Relaxed surfaces of Sr17Ti14O45 (Pmm2)

Miller indices refer to the conventional cell with roughly a = 32.2 Å, b = 3.9 Å, c = 7.8 Å. A slab's termination, or an adsorbate's site, needn't be the most stable one. Unless it was free, the lattice is the bulk crystal's, which may come from another functional.

A (100) slab (90 O, 34 Sr and 28 Ti atoms), relaxed in r2SCAN+U:
152
Lattice="3.9122 0 0 0 15.6327 0 0 0 47.6226" pbc="T T F"
Sr 0 0.302 7.683
O 1.956 1.35 7.87
O 0 15.407 10.016
O 0 4.054 10.136
O 0 7.805 10.126
O 0 11.716 10.126
Sr 1.956 2.051 10.161
Sr 1.956 5.872 10.308
Sr 1.956 9.778 10.344
Sr 1.956 13.659 10.397
O 0 1.946 11.92
Ti 0 0.024 12.032
Ti 0 3.924 12
Ti 0 7.815 12.022
Ti 0 11.722 12.046
O 1.956 15.63 12.007
O 1.956 3.937 12.088
O 0 5.88 12.14
O 1.956 7.823 12.079
O 0 9.765 12.064
O 1.956 11.706 12.091
O 0 13.662 12.131
O 0 0.061 13.971
O 0 3.841 14.038
Sr 1.956 1.966 14.054
Sr 1.956 5.858 14.067
O 0 7.856 14.06
Sr 1.956 9.771 14.085
O 0 11.672 14.053
Sr 1.956 13.688 14.088
O 0 13.683 15.934
O 1.956 15.628 15.941
Ti 0 0.012 16.003
O 0 1.944 16.013
Ti 0 3.908 15.966
O 1.956 3.902 15.994
O 0 5.853 15.959
Ti 0 7.821 15.969
O 1.956 7.81 16.012
O 0 9.768 16.045
Ti 0 11.729 15.984
O 1.956 11.726 16.002
O 0 3.923 17.949
Sr 1.956 5.86 17.942
O 0 15.601 17.916
Sr 1.956 1.967 17.958
O 0 7.779 17.962
Sr 1.956 9.777 17.95
O 0 11.757 17.951
Sr 1.956 13.681 17.961
Ti 0 0.007 19.923
O 0 1.946 19.875
Ti 0 3.916 19.892
O 1.956 3.9 19.903
O 0 5.856 19.926
Ti 0 7.82 19.88
O 1.956 7.812 19.919
O 0 9.766 19.887
Ti 0 11.735 19.899
O 1.956 11.719 19.905
O 0 13.677 19.912
O 1.956 15.628 19.872
O 0 0.005 21.838
Sr 1.956 5.864 21.849
Sr 1.956 9.779 21.847
Sr 1.956 1.964 21.865
O 0 3.892 21.858
O 0 7.819 21.87
O 0 11.712 21.857
Sr 1.956 13.681 21.868
Ti 0 0.01 23.833
O 0 1.948 23.806
Ti 0 3.914 23.809
O 1.956 3.903 23.811
O 0 5.858 23.818
Ti 0 7.826 23.789
O 1.956 7.81 23.831
O 0 9.764 23.817
Ti 0 11.731 23.814
O 1.956 11.72 23.811
O 0 13.674 23.805
O 1.956 15.626 23.792
O 0 0.003 25.752
Sr 1.956 1.962 25.776
O 0 3.895 25.766
Sr 1.956 5.865 25.755
O 0 7.821 25.784
Sr 1.956 9.781 25.758
O 0 11.708 25.765
Sr 1.956 13.68 25.773
Ti 0 0.003 27.742
O 0 1.949 27.735
Ti 0 3.919 27.723
O 1.956 3.903 27.718
O 0 5.861 27.711
Ti 0 7.823 27.699
O 0 9.762 27.747
Ti 0 11.733 27.73
O 1.956 11.716 27.719
O 0 13.672 27.697
O 1.956 15.628 27.703
O 1.956 7.812 27.75
Sr 1.956 1.96 29.672
O 0 3.941 29.672
Sr 1.956 5.865 29.662
O 0 7.785 29.707
Sr 1.956 9.783 29.665
O 0 11.739 29.674
Sr 1.956 13.676 29.68
O 0 15.595 29.66
O 0 1.951 31.578
Ti 0 3.912 31.639
O 1.956 3.91 31.621
Ti 0 7.829 31.62
O 0 9.761 31.609
O 1.956 11.718 31.629
O 1.956 15.626 31.611
Ti 0 0.004 31.653
O 0 5.867 31.689
O 1.956 7.812 31.681
Ti 0 11.724 31.656
O 0 13.67 31.663
Sr 1.956 1.955 33.537
Sr 1.956 5.872 33.535
O 0 0.04 33.563
O 0 3.855 33.57
Sr 1.956 9.783 33.568
O 0 11.657 33.584
Sr 1.956 13.674 33.555
O 0 7.877 33.651
O 1.956 0.007 35.544
O 1.956 3.889 35.531
O 0 5.846 35.492
O 1.956 11.754 35.535
O 0 13.696 35.482
O 0 1.949 35.559
Ti 0 3.905 35.576
Ti 0 7.84 35.59
O 1.956 7.814 35.616
Ti 0 11.74 35.622
Ti 0 15.631 35.601
O 0 9.762 35.702
Sr 1.956 5.843 37.225
Sr 1.956 1.961 37.279
Sr 1.956 13.688 37.315
O 0 3.899 37.496
Sr 1.956 9.867 37.462
O 0 11.87 37.487
O 0 15.621 37.497
O 0 7.591 37.606
O 1.956 9.166 39.753
Sr 0 8.118 39.94

A (110) slab (135 O, 51 Sr and 42 Ti atoms), relaxed in r2SCAN+U with the first 82 atoms held:
228
Lattice="7.8164 0 0 0 32.4592 0 0 0 27.101" pbc="T T F"
O 7.605 1.406 11.634
O 4.017 1.498 11.645
Sr 1.957 17.228 11.584
Sr 5.86 17.224 11.584
O 3.895 19.164 11.819
O 7.807 19.174 11.82
O 1.94 3.258 11.859
Ti 0.032 3.356 11.87
Ti 3.918 3.372 11.872
O 5.858 3.521 11.89
O 0.089 5.325 12.109
O 3.79 5.366 12.114
Sr 1.96 21.099 12.054
Sr 5.859 21.104 12.055
O 5.854 7.213 12.339
Ti 0.012 7.283 12.347
Ti 3.907 7.276 12.346
O 3.902 23.038 12.289
O 7.804 23.067 12.293
O 1.94 7.363 12.357
Sr 5.873 24.943 12.521
Sr 1.958 24.966 12.524
O 3.948 9.235 12.584
O 7.752 9.22 12.582
O 1.941 11.136 12.815
Ti 0 11.169 12.819
Ti 3.916 11.166 12.819
O 5.852 11.203 12.823
O 3.91 26.898 12.758
O 0 26.972 12.767
Sr 5.842 28.581 12.963
Sr 2.106 28.855 12.996
O 0.005 13.108 13.054
O 3.88 13.112 13.055
Ti 0.007 15.051 13.29
O 1.941 15.051 13.29
Ti 3.909 15.051 13.29
O 5.852 15.051 13.29
O 1.511 31.28 13.29
O 0.005 16.994 13.526
O 3.88 16.99 13.526
Sr 2.106 1.247 13.585
Sr 5.842 1.521 13.618
O 0 3.13 13.813
O 3.91 3.203 13.822
Ti 0 18.933 13.762
Ti 3.916 18.936 13.762
O 5.852 18.899 13.757
O 1.941 18.966 13.766
O 3.948 20.867 13.996
O 7.752 20.881 13.998
Sr 1.958 5.136 14.057
Sr 5.873 5.159 14.06
O 1.94 22.738 14.224
Ti 0.012 22.818 14.233
Ti 3.907 22.825 14.234
O 5.854 22.889 14.242
O 7.804 7.035 14.288
O 3.902 7.064 14.291
Sr 1.96 9.002 14.526
Sr 5.859 8.998 14.526
O 3.79 24.736 14.466
O 0.089 24.777 14.471
O 5.858 26.58 14.69
Ti 0.032 26.745 14.71
Ti 3.918 26.73 14.708
O 1.94 26.843 14.722
O 3.895 10.938 14.761
O 7.807 10.927 14.76
O 4.017 28.603 14.936
O 7.605 28.696 14.947
Sr 1.957 12.874 14.996
Sr 5.86 12.877 14.997
O 3.898 14.815 15.232
O 7.803 14.815 15.232
Sr 0.293 31.045 15.232
O 7.605 0.934 15.517
O 4.017 1.027 15.529
Sr 1.957 16.756 15.468
Sr 5.86 16.753 15.467
O 3.895 18.692 15.703
O 7.807 18.703 15.704
O 1.887 3.687 7.82
O 6.057 3.668 7.817
Sr 5.835 17.91 7.924
O 4.073 19.802 7.974
O 7.621 19.803 7.976
O 3.978 1.967 8.089
Ti 3.82 3.737 8.056
Ti 0.007 4.107 8.104
O 3.902 5.82 8.169
O 7.801 5.839 8.348
Sr 1.958 21.464 8.318
O 1.904 7.755 8.449
O 5.839 7.764 8.446
Sr 5.841 21.562 8.379
O 3.901 23.541 8.394
O 7.804 23.57 8.404
Ti 3.965 7.685 8.515
Ti 0.052 7.892 8.584
O 3.862 9.708 8.681
O 7.786 9.724 8.676
Sr 5.843 25.335 8.831
Sr 1.954 25.364 8.806
O 3.944 27.405 8.834
O 5.823 11.632 8.927
O 1.9 11.666 8.916
O 7.802 27.462 8.868
Ti 3.968 11.563 9.002
Ti 0.052 11.675 9.028
O 5.813 15.619 9.04
O 3.887 13.579 9.159
O 7.75 13.584 9.153
Sr 5.853 28.942 9.252
Sr 1.974 29.309 9.312
O 1.917 15.493 9.447
Ti 3.931 15.422 9.467
Ti 0.047 15.466 9.487
O 3.912 17.42 9.513
O 7.745 17.411 9.507
O 1.473 31.643 9.487
Sr 2.126 1.491 9.687
Sr 5.801 1.957 9.782
O 0.022 3.496 9.835
Ti 3.86 19.341 9.758
Ti 0.014 19.361 9.756
O 3.937 3.791 9.9
O 1.935 19.5 9.888
O 5.849 19.343 9.951
O 3.933 21.359 10.129
O 7.761 21.365 10.127
Sr 2.009 5.646 10.162
Sr 5.822 5.667 10.158
O 3.902 7.508 10.347
Ti 0.006 23.243 10.281
O 1.942 23.231 10.318
Ti 3.887 23.244 10.286
O 7.8 7.587 10.38
O 5.854 23.368 10.354
Sr 1.999 9.49 10.579
Sr 5.862 9.483 10.579
O 3.791 25.233 10.557
O 0.096 25.259 10.574
O 3.889 11.401 10.829
O 7.807 11.417 10.831
O 5.86 27.033 10.8
Ti 0.024 27.164 10.778
Ti 3.888 27.174 10.762
O 1.945 27.301 10.832
Sr 1.988 13.316 11.046
O 4.039 29.094 11.007
O 7.603 29.169 11.028
Sr 5.864 13.309 11.072
O 4.004 15.283 11.279
O 7.702 15.293 11.283
Sr 0.211 31.511 11.379
O 1.916 2.807 15.779
Ti 7.783 2.924 15.818
O 5.844 3.084 15.758
Ti 3.857 2.819 15.896
O 0.092 4.886 15.943
O 3.776 4.9 16.024
Sr 1.963 20.692 16.032
Sr 5.868 20.693 16.022
O 5.851 6.736 16.235
O 3.898 22.556 16.203
O 7.8 22.569 16.197
Ti 3.888 6.797 16.328
Ti 7.809 6.822 16.327
O 1.938 6.909 16.265
O 7.732 8.737 16.477
O 3.963 8.753 16.47
Sr 1.977 24.517 16.512
Sr 5.875 24.51 16.505
O 3.908 26.338 16.635
O 7.814 26.401 16.629
O 1.942 10.615 16.712
O 5.852 10.724 16.727
Ti 3.907 10.715 16.799
Ti 7.8 10.724 16.803
O 0.022 12.606 16.92
O 3.862 12.609 16.923
Sr 5.836 28.212 16.908
Sr 2.102 28.395 16.877
O 1.942 14.609 17.097
O 5.849 14.459 17.157
O 1.645 30.764 17.168
Ti 3.93 14.626 17.316
Ti 7.768 14.633 17.314
Sr 1.577 0.78 17.512
Sr 5.888 1.058 17.53
O 0.016 16.536 17.512
O 3.848 16.541 17.518
Ti 3.951 18.554 17.534
Ti 7.793 18.564 17.534
O 5.845 18.443 17.614
O 7.76 2.823 17.693
Sr 5.829 4.709 17.747
O 3.912 2.764 17.779
Sr 1.927 4.673 17.75
O 1.922 18.338 17.862
O 3.862 20.347 17.874
O 7.808 20.361 17.859
Ti 0.036 22.436 18.035
Ti 3.946 22.423 18.046
O 1.916 22.301 18.107
O 5.836 22.282 18.117
O 7.802 6.537 18.186
O 3.902 6.603 18.208
Sr 1.957 8.572 18.23
Sr 5.837 8.579 18.23
O 7.792 24.248 18.333
O 3.881 24.209 18.377
Ti 0.043 26.328 18.458
Ti 3.936 26.325 18.495
O 1.918 26.215 18.615
O 5.856 26.204 18.57
O 3.904 28.108 18.574
O 7.772 28.185 18.574
O 3.906 10.425 18.667
O 7.798 10.422 18.664
Sr 1.945 12.424 18.673
Sr 5.85 12.498 18.731
O 7.458 32.298 18.695
O 0.167 14.177 19.085
O 3.717 14.179 19.088
Sr 1.938 16.1 19.094
Sr 0.614 30.364 19.241

A (011) slab (135 O, 51 Sr and 42 Ti atoms), relaxed in r2SCAN+U with the first 91 atoms held:
228
Lattice="8.7408 0 0 0 32.2226 0 0 0 25.8954" pbc="T T F"
Sr 2.597 2.719 11.19
O 6.974 4.232 11.193
Sr 2.625 6.384 11.204
O 6.973 8.367 11.193
Sr 2.613 10.251 11.198
O 6.974 12.167 11.194
Sr 2.614 14.159 11.198
O 6.975 16.111 11.194
Sr 2.614 18.063 11.198
O 6.974 20.055 11.194
Sr 2.613 21.971 11.198
O 6.973 23.855 11.193
Sr 2.625 25.838 11.204
O 6.974 27.99 11.193
Sr 2.597 29.503 11.19
O 8.628 6.355 12.021
O 8.628 25.867 12.021
O 0.091 2.459 12.123
Ti 0.002 4.347 12.079
O 4.363 4.34 12.074
O 4.352 8.274 12.069
Ti 8.732 8.28 12.073
O 0.028 10.253 12.092
Ti -0.001 12.198 12.077
O 4.354 12.195 12.07
O 8.708 14.158 12.062
O 4.351 16.111 12.068
Ti 8.734 16.111 12.074
O 8.708 18.065 12.062
Ti -0.001 20.025 12.077
O 4.354 20.028 12.07
O 0.028 21.97 12.092
O 4.352 23.948 12.069
Ti 8.732 23.943 12.073
Ti 0.002 27.876 12.079
O 4.363 27.882 12.074
O 0.091 29.763 12.123
O 5.714 0 12.75
O 1.736 4.497 12.947
O 1.733 8.216 12.945
O 1.731 12.235 12.944
O 1.731 16.111 12.944
O 1.731 19.987 12.944
O 1.733 24.007 12.945
O 1.736 27.725 12.947
Sr 6.247 2.443 13.017
Sr 6.114 6.361 12.951
Sr 6.116 10.256 12.951
Sr 6.113 14.156 12.95
Sr 6.113 18.067 12.95
Sr 6.116 21.967 12.951
Sr 6.114 25.862 12.951
Sr 6.247 29.779 13.017
O 3.299 2.366 13.729
O 3.299 29.857 13.729
Ti 3.517 4.331 13.838
O 7.859 4.414 13.824
Ti 3.499 8.287 13.829
O 7.853 8.303 13.821
O 3.43 10.238 13.795
Ti 3.488 12.201 13.823
O 7.846 12.206 13.817
O 3.492 14.154 13.826
Ti 3.494 16.111 13.827
O 7.849 16.111 13.819
O 3.492 18.069 13.826
Ti 3.488 20.022 13.823
O 7.846 20.017 13.817
O 3.43 21.985 13.795
Ti 3.499 23.936 13.829
O 7.853 23.919 13.821
O 7.859 27.808 13.824
Ti 3.517 27.892 13.838
O 3.568 6.314 13.863
O 3.568 25.909 13.863
Sr 3.75 0 13.955
Sr 0.846 2.719 14.689
O 5.223 4.232 14.692
Sr 0.874 6.384 14.703
O 5.222 8.367 14.692
Sr 0.862 10.251 14.697
O 5.223 12.167 14.692
Sr 0.863 14.159 14.697
O 5.224 16.111 14.692
Sr 0.863 18.063 14.697
O 5.223 20.055 14.692
Sr 0.862 21.971 14.697
O 5.222 23.855 14.692
Sr 0.874 25.838 14.703
O 5.223 27.99 14.692
Sr 0.846 29.503 14.689
O 0.986 3.355 7.78
O 0.999 28.875 7.794
Sr 4.736 6.31 7.962
O 1.474 6.643 7.967
O 1.559 18.079 8.003
Sr 4.688 18.064 7.961
O 1.471 25.573 7.967
Sr 4.733 25.904 7.959
O 1.444 10.344 8.14
O 1.433 14.236 8.137
O 1.394 21.882 8.092
Ti 1.674 4.73 8.548
Ti 1.763 8.424 8.585
Ti 1.772 12.23 8.603
Ti 1.745 16.089 8.562
Ti 1.733 19.995 8.558
Ti 1.746 23.792 8.577
Ti 1.678 27.492 8.55
O 6.224 4.542 8.664
O 6.21 8.116 8.662
O 6.307 12.215 8.72
O 6.192 16.339 8.664
O 6.199 19.836 8.657
O 6.209 24.079 8.658
O 6.219 27.663 8.66
Sr 7.869 2.419 9.24
O 3.376 4.575 9.185
O 3.355 16.2 9.229
O 3.342 19.947 9.229
O 3.382 27.634 9.188
Sr 7.88 29.85 9.247
O 7.573 -0.001 9.311
O 3.374 8.263 9.254
O 3.36 23.932 9.253
Sr 7.613 10.24 9.425
O 3.304 12.247 9.392
Sr 7.621 14.135 9.445
Sr 7.563 21.97 9.377
Sr 7.714 18.057 9.623
Sr 7.692 6.335 9.653
Sr 7.695 25.89 9.652
O 0.721 12.257 10.035
O 0.773 16.176 10.049
O 0.756 19.967 10.043
O 0.783 8.36 10.076
O 0.764 23.843 10.065
O 0.844 4.603 10.177
Ti 5.296 12.157 10.212
O 0.855 27.605 10.182
O 5.029 2.391 10.287
Ti 5.318 4.214 10.287
Ti 5.301 8.31 10.328
O 5.15 10.242 10.298
O 5.183 14.194 10.313
Ti 5.298 16.04 10.34
O 5.056 18.091 10.346
Ti 5.296 20.047 10.348
O 5.157 21.959 10.296
Ti 5.301 23.92 10.337
Ti 5.324 28.02 10.276
O 5.03 29.827 10.276
Sr 5.562 0.014 10.386
O 5.137 6.357 10.359
O 5.136 25.848 10.354
O 6.937 29.762 15.434
O 7.096 2.401 15.466
O 2.596 4.253 15.517
O 6.802 6.329 15.536
O 2.519 8.415 15.487
O 7.015 10.263 15.537
O 2.502 12.2 15.49
O 6.969 14.14 15.516
O 2.523 15.968 15.473
O 6.898 18.07 15.539
O 2.521 20.157 15.472
O 7.102 21.987 15.505
O 2.533 23.909 15.501
O 6.848 25.919 15.523
O 2.587 27.927 15.593
Ti 6.958 4.435 15.708
Ti 6.932 8.237 15.748
Ti 6.926 12.201 15.681
Ti 7.016 23.923 15.744
Ti 6.842 27.816 15.743
Ti 6.934 16.172 15.757
Ti 6.963 19.959 15.763
Sr 4.328 29.679 16.419
O 0.702 31.298 16.441
O 4.093 32.214 16.356
Sr 4.426 2.618 16.454
O 8.737 4.376 16.451
O 8.702 8.302 16.468
O 8.681 12.213 16.542
O 8.704 16.045 16.457
O 8.71 20.051 16.49
O 0.008 24.047 16.469
O 0.004 28.045 16.618
Sr 4.423 10.234 16.707
Sr 4.424 14.164 16.722
Sr 4.435 21.889 16.653
Sr 4.615 25.619 16.889
O 1.773 18.052 17.136
Ti 1.911 4.425 17.227
O 1.813 6.322 17.197
Ti 1.882 8.263 17.201
Ti 1.889 12.198 17.246
Ti 1.879 16.125 17.188
Ti 1.865 19.938 17.184
Ti 1.718 27.709 17.237
O 6.175 4.131 17.33
Sr 4.643 6.363 17.302
O 6.134 8.469 17.35
Sr 4.632 18.057 17.296
O 6.142 20.201 17.348
O 6.166 23.718 17.315
Ti 1.906 23.853 17.255
O 5.953 28.035 17.298
O 1.532 2.385 17.363
O 6.229 12.204 17.384
O 6.137 15.937 17.354
O 1.503 10.264 17.475
O 1.519 14.128 17.485
O 1.465 22.016 17.453
O 1.97 25.933 17.48
Sr 7.828 30.119 17.502
Sr 7.913 2.45 17.646
Sr 2.237 0.09 17.705
Sr 7.838 10.206 17.882
Sr 7.841 14.191 17.883
Sr 7.812 21.951 17.936
O 3.444 12.192 18.009
O 3.405 4.263 18.127
O 3.371 8.341 18.108
O 3.365 16.069 18.099
O 3.339 20.066 18.104
O 3.449 23.799 18.051
O 2.452 29.052 18.128

A (111) slab (135 O, 51 Sr and 42 Ti atoms), relaxed in r2SCAN+U with the first 84 atoms held:
228
Lattice="8.7408 0 0 1.751 32.4119 0 0 0 25.6766" pbc="T T F"
O 8.724 7.847 11.021
O 2.61 15.64 10.989
Ti 6.996 15.639 10.996
O 5.235 23.584 10.972
Sr 4.364 9.719 11.229
O 6.994 17.585 11.207
Sr 9.617 25.427 11.178
O 1.842 1.873 11.307
O 8.725 11.625 11.431
O 2.607 19.523 11.409
Ti 6.99 19.527 11.415
O 5.238 27.28 11.375
O 6.114 3.748 11.462
Ti 1.753 3.754 11.467
O 1.638 5.758 11.626
O 6.932 21.482 11.599
Sr 4.365 13.605 11.651
Sr 9.749 29.315 11.667
O 9.216 31.773 11.665
O 2.614 23.402 11.833
Ti 7.001 23.418 11.843
Ti 1.743 7.665 11.886
O 6.103 7.66 11.881
O 8.726 15.546 11.857
O 1.78 9.624 12.118
Sr 4.365 17.486 12.072
O 7.07 25.376 12.09
Sr 7.998 1.761 12.194
O 3.487 3.81 12.346
Ti 1.75 11.56 12.313
O 6.106 11.558 12.305
O 8.725 19.467 12.283
O 2.621 27.268 12.256
Ti 7.019 27.35 12.279
O 6.801 29.315 12.383
O 1.719 13.51 12.509
Sr 4.364 21.371 12.494
Sr 7.865 5.663 12.551
O 3.484 7.507 12.746
Ti 1.745 15.451 12.733
O 6.102 15.451 12.726
O 8.724 23.245 12.692
O 5.05 1.607 12.894
O 1.719 17.394 12.931
Sr 4.376 25.215 12.917
Sr 7.252 31.643 12.863
Sr 7.867 9.535 12.972
O 8.725 27.355 13.139
Ti 5.268 3.549 13.214
O 0.87 3.633 13.209
O 3.482 11.503 13.179
Ti 1.75 19.341 13.158
O 6.106 19.345 13.151
Sr 4.348 28.86 13.299
Sr 7.864 13.412 13.392
O 1.78 21.273 13.382
O 5.319 5.517 13.453
O 0.863 7.5 13.626
Ti 5.25 7.482 13.632
O 3.482 15.357 13.597
Ti 1.743 23.236 13.577
O 6.103 23.243 13.573
O 1.638 25.155 13.733
O 5.181 9.426 13.809
Sr 7.864 17.3 13.814
Sr 2.597 1.855 13.886
O 0.856 11.38 14.044
Ti 5.239 11.375 14.049
O 3.482 19.21 14.016
Ti 1.753 27.146 14.007
O 6.114 27.153 14.003
O 6.974 3.359 14.052
Sr 7.867 21.177 14.236
Sr 2.625 5.497 14.295
O 5.243 13.316 14.262
O 1.842 29.018 14.254
O 6.973 7.469 14.499
O 0.859 15.262 14.467
Ti 5.245 15.262 14.474
O 3.484 23.206 14.45
Sr 2.613 9.342 14.707
O 5.243 17.208 14.685
Sr 7.865 25.05 14.656
O 0.091 1.496 14.785
O 8.04 18.784 7.161
O 3.052 2.831 7.35
O 3.908 9.076 7.324
O 8.256 21.883 7.694
O 3.09 6.073 7.754
O 8.607 25.13 7.766
Sr 2.629 25.634 7.775
Sr 6.185 9.789 7.86
O 2.1 11.483 7.937
Ti 8.781 20.061 8.016
O 7.006 27.817 7.957
O 8.268 3.975 8.145
Ti 3.622 4.272 8.111
O 4.679 19.886 8.065
O 1.504 27.701 8.073
Sr 2.768 29.75 8.252
Ti 3.652 7.761 8.4
Ti 8.81 23.529 8.439
O 2.466 32.059 8.4
O 7.973 8.177 8.48
Sr 6.189 13.95 8.478
O 1.772 15.866 8.522
O 4.483 24.015 8.456
Sr 1.089 2.043 8.604
Sr 6.218 17.961 8.684
Ti 8.575 27.996 8.722
O 7.802 12.026 8.841
O 3.682 13.945 8.793
O 1.719 19.802 8.75
O 4.314 27.585 8.782
O 5.268 4.099 8.864
Ti 3.378 12.125 8.887
Sr 5.985 21.721 9.047
Sr 0.759 5.951 9.057
O 1.739 23.549 9.105
Sr 6.24 25.645 9.128
O 5.134 11.556 9.187
O 8.62 29.745 9.236
O 5.237 7.817 9.293
O 7.741 15.692 9.288
Ti 3.318 15.884 9.303
Sr 9.119 32.09 9.284
Sr 0.803 9.946 9.405
O 3.597 17.741 9.402
Ti 3.574 19.695 9.404
Ti 7.164 3.817 9.505
O 7.862 19.795 9.619
O 6.921 1.954 9.675
O 2.672 4.078 9.702
Sr 9.475 13.95 9.742
Sr 6.05 29.159 9.762
O 2.528 8.063 9.892
O 3.588 21.667 9.92
O 7.133 5.876 10.007
Ti 7.109 7.733 10.04
O 5.244 15.714 10.034
Ti 3.59 23.528 9.992
O 7.787 23.633 9.962
Sr 9.641 17.671 10.238
O 3.089 25.614 10.182
O 6.895 9.817 10.337
Sr 4.488 2.249 10.461
Ti 7.086 11.679 10.506
Ti 3.631 27.397 10.477
O 8.071 27.365 10.463
O 2.704 11.803 10.582
O 5.277 19.581 10.577
O 3.313 29.278 10.599
O 8.771 3.796 10.685
O 6.827 13.622 10.811
Sr 4.618 5.772 10.929
Sr 9.812 21.468 10.892
O 3.466 26.959 14.808
Ti 8.693 3.456 14.946
O 6.937 11.295 14.863
Ti 5.214 19.218 14.94
O 9.567 19.199 14.886
O 4.354 3.372 14.988
Sr 2.321 13.195 14.952
Sr 7.774 28.863 14.984
O 8.728 5.352 15.089
O 5.271 21.089 15.051
O 6.898 15.183 15.337
O 9.565 22.968 15.305
O 7.441 31.454 15.269
O 4.323 7.261 15.39
Ti 5.289 23.144 15.435
Ti 8.752 7.392 15.469
Sr 6.168 1.551 15.637
O 8.712 9.28 15.566
Sr 2.573 17.271 15.563
O 5.291 25.067 15.554
O 9.508 26.951 15.741
O 4.962 29.129 15.787
O 4.357 11.26 15.915
O 6.987 19.027 15.879
O 1.706 3.361 15.98
Ti 8.567 11.165 15.978
O 8.627 13.152 15.952
Ti 5.153 26.952 15.962
Sr 6.204 5.292 16.214
Sr 2.731 21.011 16.17
O 7.009 22.899 16.194
O 1.761 7.165 16.294
O 3.095 1.118 16.419
Ti 8.569 15.069 16.435
O 8.667 17.01 16.473
Ti 8.916 19.038 16.595
Sr 5.679 31.221 16.645
Ti 3.617 3.189 16.66
O 7.928 3.253 16.71
Sr 6.311 8.912 16.71
O 1.748 11.191 16.656
O 4.382 15.103 16.702
O 4.506 18.975 16.661
Sr 2.851 24.647 16.694
O 6.954 27.225 16.703
Sr 2.559 28.489 16.692
Sr 6.237 13.001 16.824
Sr 0.789 1.383 16.943
O 7.881 6.933 17.017
Sr 6.196 17.018 17.023
O 4.419 22.694 16.975
Ti 8.91 22.857 17.012
O 3.353 5.097 17.113
Ti 3.648 7.084 17.077
O 8.507 20.87 17.101
O 1.748 14.746 17.267
Ti 8.599 26.656 17.338
Sr 0.801 5.202 17.449
Ti 3.329 10.943 17.352
O 7.516 10.99 17.394
O 1.715 18.833 17.373
Sr 6.059 20.932 17.412
O 8.8 24.81 17.371
O 4.081 26.794 17.352
O 5.047 2.746 17.529
O 3.585 9.163 17.504
O 7.49 14.932 17.822
O 1.695 22.683 17.814
O 5.153 6.984 17.919
Ti 3.296 14.443 17.932
O 3.758 12.728 18.22
O 9.499 27.819 18.274

A (100) slab (45 O, 17 Sr and 14 Ti atoms), relaxed in r2SCAN+U with the first 54 atoms held:
76
Lattice="3.9122 0 0 0 7.8164 0 0 0 45.2566" pbc="T T F"
O 1.956 0 12.04
Ti 0 3.918 12.047
O 1.956 3.91 12.114
O 0 5.858 12.197
O 0 0.089 14.014
Sr 1.956 1.958 14.061
O 0 3.79 14.055
Sr 1.956 5.873 14.084
O 0 5.854 15.916
Ti 0 0.012 15.987
Ti 0 3.907 15.98
O 1.956 3.902 16.003
O 1.956 7.804 15.974
O 0 1.94 16.067
O 0 7.752 17.938
Sr 1.956 1.96 17.956
O 0 3.948 17.953
Sr 1.956 5.859 17.951
Ti 0 0 19.901
O 0 1.941 19.867
Ti 0 3.916 19.898
O 1.956 3.895 19.906
O 0 5.852 19.935
O 1.956 7.807 19.895
O 0 0.005 21.854
Sr 1.956 1.957 21.856
O 0 3.88 21.858
Sr 1.956 5.86 21.859
Ti 0 0.007 23.811
O 0 1.941 23.811
Ti 0 3.909 23.811
O 1.956 3.898 23.811
O 0 5.852 23.811
O 1.956 7.803 23.811
O 0 0.005 25.769
Sr 1.956 1.957 25.767
O 0 3.88 25.765
Sr 1.956 5.86 25.763
Ti 0 0 27.722
Ti 0 3.916 27.725
O 1.956 3.895 27.717
O 0 5.852 27.687
O 1.956 7.807 27.728
O 0 1.941 27.755
Sr 1.956 1.96 29.667
O 0 3.948 29.67
Sr 1.956 5.859 29.671
O 0 7.752 29.685
Ti 0 0.012 31.636
O 0 1.94 31.555
Ti 0 3.907 31.643
O 1.956 3.902 31.619
O 1.956 7.804 31.648
O 0 5.854 31.707
Sr 0 0.283 7.712
O 1.956 1.349 7.875
O 0 7.601 10.052
Sr 1.956 2.068 10.179
O 0 4.028 10.163
Sr 1.956 5.838 10.412
O 0 1.935 11.943
Ti 0 0.026 12.034
Sr 1.956 1.952 33.545
Sr 1.956 5.866 33.536
O 0 0.052 33.593
O 0 3.835 33.578
O 0 5.855 35.514
O 0 1.948 35.603
Ti 0 3.905 35.603
O 1.956 3.9 35.553
Ti 0 7.813 35.597
O 1.956 7.811 35.564
Sr 1.956 1.945 37.303
Sr 1.956 5.864 37.3
O 0 3.931 37.506
O 0 7.777 37.51
